Relaxed point defects in RbY2CuS4 (Cmcm)

Each is one defect in a periodic cell, named by the atoms that it adds and removes. Nearby atoms may have rearranged, and its site needn't be the most stable one. Unless it was free, the lattice is the bulk crystal's, which may come from another functional.

Rb in place of one Y atom (Cu10Rb11S40Y19, charge -1, atomic moments summing to 0.8 μB), relaxed in r2SCAN:
80
Lattice="-9.9379 -6.8532 0 9.9379 -6.8532 0 0 0 13.7475" pbc="T T T"
S 9.936 -6.852 0.019
Rb -0.002 -8.541 0.71
Y -3.93 -8.657 0.817
Y 3.925 -8.653 0.829
Y -1.993 -1.81 0.835
Y 1.99 -1.814 0.832
S -3.978 -3.499 1.488
S -0.003 -3.54 1.492
S 3.972 -3.501 1.483
S -2.181 -10.523 1.558
S 2.167 -10.523 1.557
Rb -0.001 -12.195 3.371
Cu -1.963 -9.169 3.447
Cu -5.96 -9.113 3.438
Cu 5.962 -9.114 3.447
S -7.952 -7.894 3.444
S 7.954 -7.892 3.447
Rb -1.972 -5.413 3.37
Rb 1.974 -5.411 3.371
Cu 0 -2.269 3.442
Cu 1.979 -9.168 3.461
S -3.949 -7.943 3.458
S 3.956 -7.931 3.463
Rb -5.899 -5.419 3.466
Rb 5.901 -5.416 3.468
S 0.002 -7.962 3.649
S -2.004 -10.467 5.408
S 2.004 -10.464 5.409
S -3.961 -3.578 5.375
S -0.001 -3.589 5.363
S 3.96 -3.578 5.371
Y -3.969 -8.728 6.035
Y 3.968 -8.722 6.036
Y -1.98 -1.853 6.009
Y 1.981 -1.854 6.007
Y -0.004 -8.747 6.113
S -5.953 -6.879 6.881
S -1.997 -6.877 6.93
S 1.993 -6.88 6.934
S 5.953 -6.881 6.88
S 0 -0.031 6.88
Y -2.003 -11.904 7.724
Y 1.999 -11.901 7.724
Y -3.97 -5.019 7.723
Y -0.002 -5.02 7.724
Y 3.968 -5.021 7.721
S -3.971 -10.156 8.371
S -0.001 -10.221 8.409
S 3.969 -10.157 8.374
S -1.987 -3.287 8.358
S 1.984 -3.288 8.355
Cu -0.007 -11.609 10.26
Rb -5.927 -8.325 10.302
Rb -1.964 -8.303 10.321
Rb 1.961 -8.305 10.328
Rb 5.922 -8.326 10.307
S 7.905 -5.854 10.308
S -7.911 -5.845 10.311
S -3.978 -5.767 10.301
S -0.002 -5.774 10.32
S 3.975 -5.771 10.298
Cu -5.98 -4.586 10.319
Cu -1.99 -4.552 10.313
Cu 1.988 -4.554 10.307
Cu 5.977 -4.585 10.307
Rb -0.001 -1.475 10.29
S -0.002 -10.34 12.1
S -3.907 -10.094 12.211
S 3.909 -10.095 12.22
S -1.981 -3.231 12.229
S 1.982 -3.232 12.225
Y 0 -4.985 12.916
Y -4.018 -4.93 12.891
Y 4.02 -4.933 12.885
Y -1.997 -11.863 12.965
Y 1.993 -11.863 12.972
S -5.982 -6.86 13.727
S 5.979 -6.863 13.725
S -2.194 -6.635 13.697
S 2.191 -6.632 13.702

Y in place of one S atom (Cu10Rb10S39Y21, charge +1, atomic moments summing to 1.2 μB), relaxed in r2SCAN:
80
Lattice="-9.9379 -6.8532 0 9.9379 -6.8532 0 0 0 13.7475" pbc="T T T"
S -5.988 -6.821 0.021
S 5.987 -6.823 0.02
S -0.003 -13.69 0.06
Y -0.001 -8.472 0.361
Y -3.993 -8.615 0.795
Y 3.991 -8.617 0.796
Y -2.002 -1.872 0.836
Y 2.006 -1.87 0.836
S -1.866 -10.268 1.536
S 1.868 -10.267 1.535
S -4.023 -3.576 1.494
S 0 -3.595 1.487
S 4.02 -3.579 1.495
Rb 0 -12.598 3.436
Y 0.001 -9.485 3.434
Cu -2.756 -9.429 3.43
Cu 2.757 -9.433 3.436
Cu -5.959 -9.193 3.434
Cu 5.961 -9.194 3.435
S -7.935 -8.002 3.434
S 7.935 -8.001 3.435
S -4.116 -7.78 3.434
S 4.116 -7.782 3.435
Rb -6.033 -5.429 3.436
Rb -1.929 -5.447 3.436
Rb 1.932 -5.446 3.434
Rb 6.033 -5.429 3.435
Cu -0.001 -2.348 3.434
S -1.866 -10.263 5.333
S 1.868 -10.27 5.333
S -4.019 -3.579 5.374
S 0.002 -3.595 5.381
S 4.023 -3.574 5.376
Y -2.003 -1.871 6.034
Y 2.003 -1.871 6.034
Y -3.99 -8.614 6.073
Y 3.992 -8.617 6.074
Y 0.005 -8.471 6.508
S 0.003 -13.689 6.811
S 5.988 -6.823 6.848
S -5.986 -6.823 6.85
S -2.034 -6.75 6.925
S 2.038 -6.75 6.927
Y -1.989 -11.913 7.727
Y 1.987 -11.91 7.728
Y -4.006 -4.952 7.726
Y 4.004 -4.953 7.726
Y -0.002 -4.918 7.757
S -0.001 -10.211 8.448
S -3.903 -10.103 8.359
S 3.906 -10.101 8.361
S -2.014 -3.218 8.39
S 2.013 -3.221 8.389
Cu 0.001 -11.541 10.308
Rb -5.914 -8.309 10.307
Rb -1.993 -8.259 10.309
Rb 1.994 -8.259 10.308
Rb 5.915 -8.308 10.31
S -7.925 -5.833 10.309
S 7.927 -5.834 10.308
S -3.998 -5.739 10.308
S 0 -5.749 10.308
S 4 -5.738 10.309
Cu -5.992 -4.532 10.309
Cu -1.998 -4.532 10.308
Cu 2 -4.532 10.309
Cu 5.995 -4.532 10.307
Rb 0 -1.461 10.309
S 0.001 -10.212 12.168
S -2.013 -3.22 12.228
S 2.014 -3.22 12.228
S -3.904 -10.103 12.257
S 3.906 -10.103 12.257
Y -1.985 -11.911 12.889
Y 1.988 -11.912 12.89
Y -4.003 -4.955 12.892
Y 4.006 -4.952 12.891
Y -0.001 -4.919 12.86
S -2.035 -6.752 13.689
S 2.036 -6.75 13.695

Y in place of one S atom (Cu10Rb10S39Y21, charge +3, atomic moments summing to 1.2 μB), relaxed in r2SCAN:
80
Lattice="-9.9379 -6.8532 0 9.9379 -6.8532 0 0 0 13.7475" pbc="T T T"
S -5.982 -6.821 0.02
S 5.983 -6.821 0.019
S 0 -13.686 0.061
Y 0.002 -8.454 0.309
Y -4.023 -8.611 0.792
Y 4.022 -8.609 0.792
Y -1.992 -1.874 0.846
Y 1.992 -1.873 0.847
S -1.845 -10.244 1.53
S 1.845 -10.244 1.528
S -4.029 -3.568 1.486
S -0.001 -3.592 1.486
S 4.027 -3.568 1.487
Rb 0.001 -12.617 3.433
Cu -2.771 -9.458 3.432
Y 0.001 -9.541 3.434
Cu 2.772 -9.461 3.435
Cu -5.951 -9.201 3.434
Cu 5.953 -9.201 3.434
S -7.93 -8.008 3.435
S 7.931 -8.009 3.435
S -4.113 -7.792 3.435
S 4.113 -7.794 3.434
Rb -6.027 -5.441 3.435
Rb -1.933 -5.449 3.436
Rb 1.934 -5.449 3.435
Rb 6.028 -5.441 3.436
Cu 0 -2.353 3.434
S -1.843 -10.241 5.34
S 1.846 -10.246 5.339
S -4.027 -3.567 5.383
S 0.002 -3.592 5.383
S 4.028 -3.567 5.383
Y -1.989 -1.873 6.023
Y 1.992 -1.872 6.023
Y -4.021 -8.61 6.077
Y 4.021 -8.611 6.078
Y 0.003 -8.453 6.561
S 0 -13.685 6.809
S 5.982 -6.821 6.849
S -5.982 -6.821 6.851
S -2.026 -6.754 6.917
S 2.029 -6.753 6.918
Y -1.987 -11.921 7.742
Y 1.986 -11.92 7.743
Y -4.013 -4.94 7.744
Y 4.012 -4.94 7.745
Y -0.001 -4.87 7.775
S -3.893 -10.113 8.351
S 3.893 -10.112 8.351
S -2.023 -3.222 8.389
S 2.022 -3.223 8.389
S 0 -10.219 8.458
Cu 0.001 -11.552 10.309
Rb -5.905 -8.306 10.308
Rb -2.007 -8.254 10.309
Rb 2.008 -8.254 10.309
Rb 5.907 -8.306 10.309
S -7.924 -5.84 10.309
S 0.001 -5.755 10.308
S 7.926 -5.841 10.308
S -4 -5.734 10.308
S 4.001 -5.734 10.309
Cu -5.995 -4.53 10.308
Cu -1.993 -4.534 10.308
Cu 1.995 -4.535 10.308
Cu 5.997 -4.531 10.308
Rb 0.001 -1.46 10.309
S 0.001 -10.219 12.16
S -2.02 -3.223 12.228
S 2.024 -3.223 12.229
S -3.891 -10.113 12.266
S 3.894 -10.114 12.266
Y 0.001 -4.87 12.842
Y -1.985 -11.921 12.874
Y 1.986 -11.92 12.875
Y -4.011 -4.941 12.873
Y 4.014 -4.94 12.872
S -2.027 -6.756 13.7
S 2.029 -6.754 13.702

Y in place of one S atom (Cu10Rb10S39Y21, charge +5), relaxed in r2SCAN:
80
Lattice="-9.9379 -6.8532 0 9.9379 -6.8532 0 0 0 13.7475" pbc="T T T"
S -5.855 -6.736 0.101
S 5.86 -6.74 0.096
S 0.005 -13.4 0.358
Y -3.909 -8.555 0.891
Y 3.911 -8.557 0.893
Y -2.078 -1.816 1.011
Y 2.086 -1.814 1.011
Y 0.006 -8.245 1.119
S -1.817 -10.191 1.427
S 1.821 -10.194 1.429
S -4.041 -3.478 1.478
S 4.046 -3.478 1.479
S 0.004 -3.45 1.487
Rb -5.973 -5.328 3.42
Rb -2.02 -5.299 3.44
Rb 2.027 -5.3 3.44
Rb 5.98 -5.328 3.421
Cu 0.002 -2.215 3.447
Rb 0.004 -12.167 3.467
Cu -5.933 -9.093 3.456
Cu 5.938 -9.096 3.454
Cu -1.955 -9.039 3.471
Cu 1.961 -9.04 3.473
S -3.949 -7.866 3.476
S 3.955 -7.865 3.477
S -7.921 -7.838 3.467
S 7.927 -7.839 3.465
S 0.003 -7.77 3.624
S -1.954 -10.39 5.356
S 1.962 -10.39 5.356
S -4.037 -3.579 5.357
S 4.044 -3.58 5.357
S 0.004 -3.546 5.356
Y -2.042 -1.896 5.95
Y 2.05 -1.896 5.951
Y -3.954 -8.703 6.058
Y 3.962 -8.702 6.058
Y 0.004 -8.686 6.157
S 0.004 -13.606 6.592
S -5.988 -6.912 6.931
S 5.995 -6.911 6.931
S -1.992 -6.905 6.964
S 1.999 -6.904 6.964
Y -1.995 -11.876 7.546
Y 2 -11.876 7.544
Y -4.038 -5.066 7.695
Y 0.002 -5.064 7.655
Y 4.042 -5.064 7.694
S -2.084 -3.387 8.264
S 2.087 -3.387 8.266
S -3.879 -10.234 8.411
S 3.885 -10.236 8.412
S 0.004 -10.267 8.481
Rb 0.001 -1.5 9.096
Cu 0.004 -11.814 10.084
Rb -5.846 -8.294 10.173
Rb 5.852 -8.291 10.174
Rb -1.951 -8.243 10.289
Rb 1.959 -8.243 10.29
S 0.003 -5.658 10.332
Cu -1.973 -4.436 10.321
Cu 1.978 -4.434 10.324
S -3.938 -5.702 10.366
S 3.943 -5.699 10.367
Cu -5.97 -4.573 10.39
Cu 5.973 -4.569 10.391
S -8.047 -5.947 10.647
S 8.055 -5.948 10.646
Y 0.006 -0.791 11.844
S -1.853 -2.878 12.14
S 1.864 -2.88 12.143
S -3.937 -10.042 12.248
S 3.951 -10.043 12.248
Y -3.894 -4.847 12.865
Y 0.003 -4.823 12.853
Y 3.908 -4.845 12.866
Y -2.292 -11.836 13.16
Y 2.299 -11.834 13.16
S -1.952 -6.657 13.738
S 1.962 -6.655 13.732

Y in place of one S atom (Cu10Rb10S39Y21, charge -1), loosely relaxed in r2SCAN:
80
Lattice="-9.9379 -6.8532 0 9.9379 -6.8532 0 0 0 13.7475" pbc="T T T"
S -6.014 -6.817 0.018
S 6.016 -6.82 0.021
S 0.005 -13.688 0.065
Y 0.005 -8.415 0.474
Y -3.998 -8.589 0.78
Y 3.996 -8.589 0.781
Y -2.007 -1.88 0.811
Y 2.007 -1.882 0.812
S -1.88 -10.281 1.549
S -4.028 -3.601 1.494
S 0.001 -3.62 1.483
S 4.03 -3.6 1.495
S 1.882 -10.28 1.551
Rb -0.001 -12.727 3.432
Y 0.001 -9.749 3.437
Cu -2.712 -9.327 3.421
Cu 2.714 -9.33 3.433
Cu -5.943 -9.221 3.433
Cu 5.947 -9.222 3.431
S -7.921 -8.05 3.432
S 7.922 -8.049 3.433
S -4.16 -7.757 3.436
S 4.162 -7.76 3.433
Rb -1.918 -5.482 3.436
Rb 1.922 -5.482 3.436
Rb -6.067 -5.401 3.434
Rb 6.068 -5.401 3.444
Cu 0 -2.394 3.432
S -1.882 -10.267 5.319
S 1.883 -10.277 5.321
S -4.028 -3.596 5.373
S 0.002 -3.614 5.387
S 4.029 -3.595 5.375
Y -3.996 -8.583 6.085
Y 3.996 -8.592 6.088
Y -2.004 -1.878 6.056
Y 2.012 -1.872 6.057
Y -0.002 -8.412 6.4
S -0.003 -13.684 6.805
S 6.011 -6.814 6.849
S -6.014 -6.815 6.851
S 2.049 -6.751 6.947
S -2.045 -6.751 6.953
Y -1.976 -11.894 7.723
Y 1.982 -11.896 7.724
Y -4.006 -4.976 7.711
Y -0.008 -4.952 7.747
Y 4.001 -4.97 7.713
S 0 -10.156 8.403
S -3.912 -10.084 8.366
S 3.912 -10.079 8.368
S -2.017 -3.207 8.399
S 2.012 -3.212 8.399
Cu 0.001 -11.463 10.312
Rb -5.927 -8.3 10.311
Rb -1.989 -8.257 10.311
Rb 1.99 -8.257 10.313
Rb 5.927 -8.299 10.313
S -7.94 -5.798 10.31
S 7.942 -5.799 10.307
S -4.004 -5.743 10.307
S 0 -5.747 10.308
S 4.005 -5.741 10.309
Cu -5.987 -4.52 10.307
Cu -2.004 -4.534 10.304
Cu 2.005 -4.535 10.308
Cu 5.99 -4.519 10.307
Rb -0.001 -1.456 10.311
S -0.001 -10.158 12.219
S -2.015 -3.215 12.217
S 2.017 -3.215 12.218
S -3.91 -10.085 12.252
S 3.915 -10.087 12.252
Y -1.98 -11.902 12.896
Y 1.979 -11.895 12.896
Y -4.001 -4.978 12.905
Y 0 -4.954 12.87
Y 4.004 -4.98 12.905
S -2.043 -6.757 13.667
S 2.045 -6.753 13.665

Y in place of one S atom (Cu10Rb10S39Y21, charge +2, atomic moments summing to 0.6 μB), loosely relaxed in r2SCAN:
80
Lattice="-9.9379 -6.8532 0 9.9379 -6.8532 0 0 0 13.7475" pbc="T T T"
S -5.992 -6.822 0.023
S 5.991 -6.82 0.02
S -0.001 -13.682 0.061
Y -0.001 -8.462 0.364
Y -4.005 -8.602 0.788
Y 4.007 -8.603 0.788
Y -1.995 -1.871 0.838
Y 1.996 -1.872 0.839
S -1.864 -10.256 1.534
S 1.865 -10.255 1.53
S -4.029 -3.572 1.489
S -0.002 -3.593 1.491
S 4.028 -3.572 1.49
Rb 0 -12.598 3.434
Y 0.001 -9.514 3.429
Cu -2.765 -9.441 3.433
Cu 2.768 -9.446 3.434
Cu -5.954 -9.197 3.434
Cu 5.956 -9.199 3.434
S -7.931 -8.005 3.435
S 7.931 -8.005 3.435
S -4.118 -7.785 3.435
S 4.118 -7.787 3.434
Rb -1.93 -5.454 3.437
Rb 1.932 -5.453 3.435
Rb -6.037 -5.438 3.436
Rb 6.038 -5.438 3.437
Cu -0.001 -2.347 3.436
S 1.861 -10.254 5.334
S -1.857 -10.248 5.336
S -4.026 -3.576 5.376
S 0.001 -3.592 5.382
S 4.031 -3.573 5.378
Y -2 -1.871 6.034
Y 2.001 -1.873 6.033
Y -4.006 -8.604 6.081
Y 4.009 -8.607 6.081
Y 0.003 -8.456 6.52
S 0.003 -13.686 6.808
S 5.988 -6.817 6.849
S -5.989 -6.819 6.851
S -2.027 -6.75 6.93
S 2.031 -6.753 6.931
Y -1.989 -11.924 7.736
Y 1.988 -11.921 7.737
Y -4.01 -4.951 7.736
Y 4.007 -4.952 7.736
Y 0 -4.891 7.767
S -3.897 -10.111 8.354
S 3.897 -10.109 8.355
S -2.021 -3.22 8.393
S 2.021 -3.22 8.393
S -0.001 -10.214 8.451
Cu 0.001 -11.547 10.309
Rb -5.905 -8.309 10.307
Rb -2.01 -8.257 10.307
Rb 2.011 -8.257 10.307
Rb 5.905 -8.309 10.309
S -7.926 -5.839 10.308
S 0.001 -5.756 10.31
S 7.927 -5.839 10.308
S -4.001 -5.738 10.307
S 4.002 -5.738 10.309
Cu -5.995 -4.533 10.308
Cu -1.996 -4.537 10.308
Cu 1.998 -4.537 10.309
Cu 5.997 -4.533 10.308
Rb 0 -1.466 10.309
S 0.001 -10.213 12.168
S -2.023 -3.221 12.225
S 2.025 -3.219 12.225
S -3.896 -10.111 12.263
S 3.898 -10.11 12.262
Y 0.001 -4.882 12.849
Y -1.987 -11.923 12.879
Y 1.991 -11.923 12.879
Y -4.01 -4.956 12.88
Y 4.01 -4.953 12.88
S 2.022 -6.752 13.688
S -2.021 -6.75 13.683

Y in place of one S atom (Cu10Rb10S39Y21, charge +4, atomic moments summing to 0.4 μB), loosely relaxed in r2SCAN:
80
Lattice="-9.9379 -6.8532 0 9.9379 -6.8532 0 0 0 13.7475" pbc="T T T"
S -1.96 -6.674 0.003
S 1.967 -6.677 0
S -5.928 -6.715 0.062
S 5.934 -6.715 0.062
S 0.004 -13.472 0.352
Y -3.934 -8.55 0.879
Y 3.942 -8.548 0.879
Y -2.074 -1.796 0.999
Y 2.079 -1.796 1.002
Y 0.003 -8.35 1.063
S -1.875 -10.225 1.455
S 1.882 -10.225 1.454
S -4.026 -3.486 1.477
S 0.002 -3.458 1.497
S 4.031 -3.484 1.479
Rb -5.98 -5.328 3.416
Rb -2.007 -5.313 3.441
Rb 2.014 -5.313 3.441
Rb 5.987 -5.328 3.414
Rb 0.004 -12.16 3.469
Cu -5.927 -9.091 3.456
Cu -1.968 -9.058 3.48
Cu 1.972 -9.057 3.482
Cu 5.932 -9.094 3.454
S -3.954 -7.862 3.473
S 3.961 -7.861 3.473
S -7.924 -7.84 3.47
S 7.93 -7.84 3.468
Cu 0.002 -2.218 3.455
S 0.003 -7.804 3.589
S -1.959 -10.398 5.39
S 1.966 -10.398 5.389
S -4.033 -3.575 5.354
S 4.041 -3.577 5.354
S 0.004 -3.532 5.368
Y -2.049 -1.879 5.949
Y 2.058 -1.88 5.951
Y -3.952 -8.699 6.056
Y 3.959 -8.699 6.055
Y 0.005 -8.695 6.154
S 0.004 -13.581 6.568
S -5.991 -6.899 6.93
S -1.993 -6.892 6.946
S 1.999 -6.891 6.947
S 5.997 -6.899 6.93
Y -1.974 -11.874 7.637
Y 1.978 -11.874 7.637
Y -4.037 -5.061 7.692
Y 0.002 -5.062 7.663
Y 4.043 -5.06 7.692
S -2.083 -3.378 8.264
S 2.086 -3.379 8.266
S -3.892 -10.216 8.409
S 3.899 -10.218 8.408
S 0.002 -10.25 8.519
Rb 0.001 -1.466 9.062
Rb -5.841 -8.295 10.193
Rb 5.847 -8.292 10.193
Cu 0.003 -11.639 10.34
Rb -1.933 -8.246 10.32
Rb 1.94 -8.245 10.319
S 0.004 -5.648 10.335
Cu -1.973 -4.432 10.322
Cu 1.979 -4.429 10.325
S -3.929 -5.7 10.359
S 3.936 -5.696 10.36
Cu -5.956 -4.573 10.368
Cu 5.963 -4.573 10.371
S -8.037 -5.979 10.543
S 8.045 -5.983 10.545
Y 0.005 -0.849 11.826
S -1.849 -2.891 12.145
S 1.86 -2.891 12.149
S -3.942 -10.051 12.238
S 3.954 -10.051 12.238
Y -3.941 -4.887 12.884
Y 3.952 -4.888 12.887
Y 0.005 -4.846 12.882
Y -2.145 -11.762 13.05
Y 2.153 -11.759 13.05

Y in place of one Rb atom (Cu10Rb9S40Y21, charge +2), loosely relaxed in r2SCAN:
80
Lattice="-9.9379 -6.8532 0 9.9379 -6.8532 0 0 0 13.7475" pbc="T T T"
S -5.936 -6.833 0.012
S -1.977 -6.844 0.02
S 1.987 -6.845 0.02
S 5.943 -6.837 0.014
Y -3.947 -8.704 0.83
Y 0.004 -8.732 0.832
Y 3.952 -8.705 0.831
Y -1.966 -1.77 0.795
Y 1.975 -1.77 0.795
S -1.954 -10.493 1.511
S 1.96 -10.493 1.51
S -3.913 -3.471 1.509
S 0.003 -3.454 1.533
S 3.919 -3.472 1.509
Rb -5.824 -5.376 3.346
Rb 5.83 -5.376 3.341
Cu -1.938 -9.214 3.426
Cu 1.943 -9.214 3.424
Cu -5.931 -9.079 3.447
Cu 5.932 -9.082 3.446
S -3.911 -7.949 3.442
S 0.004 -7.944 3.437
S 3.918 -7.947 3.441
Rb -1.948 -5.391 3.402
Rb 1.956 -5.39 3.402
S -8.039 -7.644 3.484
S 8.053 -7.642 3.489
Cu 0.006 -2.121 3.45
Y 0.01 -12.529 4.137
S -1.866 -10.653 5.256
S 1.88 -10.649 5.26
S -3.959 -3.556 5.336
S 3.97 -3.557 5.335
S 0.006 -3.517 5.352
Y -3.966 -8.704 6.001
Y 0.008 -8.727 6
Y 3.973 -8.704 6.001
Y -2.03 -1.888 6.044
Y 2.042 -1.883 6.044
S 0 -13.627 6.667
S -1.971 -6.908 6.846
S 1.979 -6.904 6.847
S -5.928 -6.879 6.869
S 5.942 -6.885 6.866
Y -3.952 -5.042 7.722
Y 0.002 -5.029 7.718
Y 3.963 -5.044 7.721
Y -2.025 -11.871 7.767
Y 2.029 -11.871 7.766
S -3.968 -10.156 8.321
S 0.003 -10.17 8.334
S 3.977 -10.159 8.321
S -1.975 -3.287 8.361
S 1.984 -3.288 8.359
Cu 0.005 -11.442 10.282
Rb -5.932 -8.319 10.305
Rb -1.976 -8.307 10.296
Rb 1.986 -8.307 10.296
Rb 5.942 -8.318 10.306
S -7.944 -5.821 10.294
S -3.965 -5.772 10.307
S 0.006 -5.771 10.316
S 3.975 -5.773 10.308
S 7.954 -5.82 10.293
Cu -5.97 -4.574 10.289
Cu -1.981 -4.561 10.311
Cu 1.992 -4.559 10.31
Cu 5.98 -4.574 10.288
Rb 0.005 -1.478 10.351
S -3.97 -10.141 12.239
S 0.005 -10.147 12.22
S 3.982 -10.141 12.24
S -1.977 -3.271 12.261
S 1.989 -3.271 12.26
Y -1.989 -11.855 12.885
Y 1.997 -11.854 12.886
Y -3.961 -5 12.905
Y 0.006 -5.002 12.92
Y 3.971 -4.999 12.905
S 0.005 -13.677 13.71

Y in place of one Cu atom (Cu9Rb10S40Y21, charge +2), relaxed in r2SCAN:
80
Lattice="-9.9379 -6.8532 0 9.9379 -6.8532 0 0 0 13.7475" pbc="T T T"
S -1.978 -6.847 0.009
S 1.984 -6.85 0.01
S 0.002 -0.014 0.051
Y -2.114 -1.798 0.638
Y 2.115 -1.8 0.635
Y -3.935 -8.703 0.845
Y 3.941 -8.704 0.848
Y 0.001 -8.706 0.854
S 0.001 -3.575 1.359
S -1.986 -10.432 1.499
S 1.987 -10.43 1.498
S -3.955 -3.546 1.473
S 3.957 -3.547 1.468
Rb 0.003 -12.148 3.437
Cu -5.886 -9.169 3.428
Cu 5.883 -9.169 3.444
Cu -1.975 -9.139 3.436
Cu 1.978 -9.138 3.437
S -3.953 -7.921 3.436
S 0.001 -7.91 3.437
S 3.956 -7.92 3.438
S -7.755 -7.814 3.438
S 7.76 -7.816 3.435
Rb -2.023 -5.44 3.435
Rb 2.026 -5.44 3.438
Rb -5.883 -5.319 3.436
Rb 5.889 -5.319 3.438
Y 0.002 -2.193 3.438
S -1.984 -10.431 5.375
S 1.99 -10.431 5.375
S -3.953 -3.545 5.405
S 3.959 -3.545 5.401
S 0.002 -3.576 5.515
Y -3.934 -8.703 6.027
Y 0.004 -8.707 6.019
Y 3.94 -8.702 6.029
Y -2.108 -1.798 6.237
Y 2.117 -1.799 6.235
S 0.005 -0.012 6.825
S -5.937 -6.842 6.9
S -1.978 -6.848 6.865
S 1.98 -6.847 6.863
S 5.941 -6.842 6.898
Y -1.979 -11.834 7.74
Y 1.982 -11.832 7.741
Y -3.975 -5.021 7.741
Y 3.976 -5.021 7.739
Y 0.001 -5.108 7.786
S -3.983 -10.146 8.373
S 0.002 -10.13 8.38
S 3.986 -10.146 8.374
S -1.965 -3.314 8.413
S 1.968 -3.313 8.411
Cu 0.002 -11.435 10.311
Rb -5.951 -8.318 10.311
Rb -2.006 -8.34 10.311
Rb 2.011 -8.339 10.311
Rb 5.955 -8.319 10.31
S 0.003 -5.864 10.31
S -7.947 -5.803 10.311
S -3.975 -5.812 10.312
S 3.98 -5.813 10.309
S 7.953 -5.804 10.31
Cu -5.962 -4.582 10.312
Cu -1.982 -4.627 10.311
Cu 1.988 -4.627 10.309
Cu 5.968 -4.582 10.309
Rb 0.003 -1.45 10.311
S -3.981 -10.146 12.247
S 0.004 -10.13 12.241
S 3.987 -10.146 12.248
S -1.963 -3.314 12.209
S 1.969 -3.313 12.207
Y 0.004 -5.109 12.835
Y -1.977 -11.832 12.88
Y 1.983 -11.833 12.881
Y -3.973 -5.019 12.882
Y 3.976 -5.019 12.878
S -5.936 -6.842 13.723
S 5.938 -6.839 13.72

Cu in place of one S atom (Cu11Rb10S39Y20, charge +1), relaxed in r2SCAN:
80
Lattice="-9.9379 -6.8532 0 9.9379 -6.8532 0 0 0 13.7475" pbc="T T T"
S 0 -13.704 0.006
S -5.961 -6.841 0.008
S 1.983 -6.843 -0.001
S 5.958 -6.841 0.006
Y -0.001 -8.694 0.621
Y -3.985 -8.686 0.837
Y 3.981 -8.686 0.834
Y -1.989 -1.841 0.852
Y 1.989 -1.842 0.851
S -1.949 -10.371 1.485
S 1.944 -10.371 1.482
S -3.983 -3.565 1.499
S -0.001 -3.565 1.498
S 3.979 -3.566 1.503
Rb -0.002 -12.224 3.435
Cu -2.177 -9.227 3.438
Cu 2.184 -9.232 3.432
Cu -5.98 -9.128 3.434
Cu 5.983 -9.132 3.434
Cu 0.004 -8.173 3.435
S -7.955 -7.9 3.434
S -3.994 -7.886 3.435
S 3.997 -7.89 3.434
S 7.955 -7.899 3.434
Rb -5.975 -5.388 3.433
Rb -1.96 -5.407 3.437
Rb 1.962 -5.409 3.434
Rb 5.977 -5.385 3.437
Cu 0 -2.273 3.434
S -1.945 -10.37 5.385
S 1.948 -10.37 5.387
S -3.98 -3.565 5.368
S 0.001 -3.565 5.371
S 3.983 -3.563 5.369
Y -3.979 -8.684 6.034
Y 3.986 -8.686 6.034
Y -1.987 -1.84 6.016
Y 1.99 -1.842 6.017
Y -0.002 -8.693 6.251
S 0.002 -13.703 6.865
S -5.96 -6.845 6.862
S -1.983 -6.834 6.873
S 1.985 -6.848 6.868
S 5.96 -6.84 6.863
Y -1.999 -11.896 7.72
Y 2.004 -11.897 7.72
Y -3.983 -4.993 7.727
Y 0.006 -4.98 7.734
Y 3.972 -4.995 7.726
S 0.002 -10.172 8.422
S -3.959 -10.145 8.365
S 3.957 -10.14 8.367
S -1.993 -3.274 8.37
S 1.995 -3.269 8.372
Cu 0.001 -11.504 10.308
Rb -5.946 -8.318 10.307
Rb -1.999 -8.306 10.309
Rb 2 -8.304 10.308
Rb 5.945 -8.321 10.311
S -7.94 -5.818 10.309
S -3.977 -5.787 10.307
S 0.001 -5.794 10.308
S 3.977 -5.787 10.31
S 7.941 -5.819 10.308
Cu -5.968 -4.575 10.309
Cu -1.985 -4.571 10.307
Cu 1.987 -4.568 10.307
Cu 5.969 -4.576 10.306
Rb 0.002 -1.465 10.309
S 0.002 -10.172 12.195
S -1.993 -3.275 12.245
S 1.995 -3.272 12.245
S -3.957 -10.144 12.25
S 3.957 -10.145 12.251
Y -2 -11.897 12.898
Y 2.001 -11.899 12.896
Y -3.978 -4.996 12.89
Y 0.002 -4.979 12.883
Y 3.975 -4.992 12.891
S -1.983 -6.842 13.746
